Relaxed surfaces of Ge3P5 (Cm)

Miller indices refer to the conventional cell with roughly a = 28.6 Å, b = 3.5 Å, c = 7.9 Å, beta = 103.9°. A slab's termination, or an adsorbate's site, needn't be the most stable one. Unless it was free, the lattice is the bulk crystal's, which may come from another functional.

A (001) slab (12 Ge and 20 P atoms), relaxed in r2SCAN with the first 13 atoms held:
32
Lattice="3.5288 0 0 1.7644 14.6941 0 0 0 27.258" pbc="T T F"
Ge 3.529 1.029 10.869
Ge 3.529 7.133 10.942
P 3.529 9.463 10.934
Ge 1.764 4.242 11.003
P 3.529 3.097 11.969
P 1.764 6.293 12.187
P 3.529 12.867 12.311
P 1.764 14.238 12.746
P 3.529 8.503 14.512
P 1.764 9.898 14.834
P 1.764 5.499 16.212
Ge 3.529 7.011 16.311
P 1.764 13.073 16.348
P 3.529 7.501 6.939
P 1.764 8.895 7.267
P 1.764 4.524 8.655
Ge 3.529 6.035 8.755
P 1.764 12.096 8.782
P 1.764 0.627 9.422
Ge 1.764 9.834 9.466
Ge 3.529 13.025 9.965
P 1.764 1.609 16.992
Ge 1.764 10.815 17.034
Ge 3.529 14.008 17.521
Ge 3.529 2.01 18.442
Ge 3.529 8.109 18.5
P 3.529 10.438 18.493
Ge 1.764 5.229 18.568
P 3.529 4.082 19.532
P 1.764 7.282 19.75
P 3.529 13.835 19.861
P 3.529 0.503 20.308

A (101) slab (18 Ge and 30 P atoms), relaxed in r2SCAN with the first 23 atoms held:
48
Lattice="3.5288 0 0 0 31.2929 0 0 0 26.9669" pbc="T T F"
P 0 19.058 11.036
P 1.764 15.773 11.203
Ge 0 22.946 11.702
Ge 0 16.965 12.12
Ge 1.764 19.796 12.347
Ge 1.764 13.748 12.413
P 0 25.222 12.355
Ge 0 9.882 12.631
P 1.764 8.391 12.901
P 1.764 22.068 12.915
P 0 13.737 13.923
P 1.764 27.929 14.076
P 0 29.361 14.052
P 0 17.373 14.437
Ge 0 11.478 14.494
P 1.764 18.808 14.528
P 1.764 4.8 14.587
P 0 1.515 14.754
Ge 1.764 8.688 15.252
Ge 1.764 2.706 15.671
Ge 0 5.538 15.898
P 1.764 10.964 15.906
Ge 0 30.782 15.964
P 0 26.494 6.909
P 1.764 25.063 6.951
P 1.764 1.9 7.352
P 0 29.966 7.589
Ge 1.764 31.157 8.517
Ge 0 2.629 8.665
Ge 0 27.945 8.804
Ge 1.764 24.124 9.087
P 0 22.634 9.359
P 1.764 27.972 10.316
P 0 10.874 10.518
P 1.764 12.308 10.503
P 1.764 0.323 10.842
P 0 1.749 10.91
Ge 1.764 25.729 10.94
Ge 1.764 26.864 16.166
P 0 25.399 16.403
P 0 7.809 16.463
P 1.764 30.726 17.458
P 1.764 3.105 17.981
Ge 1.764 28.459 18.029
P 0 4.539 18.08
Ge 0 25.641 18.825
P 0 27.953 19.432
P 1.764 24.467 19.671
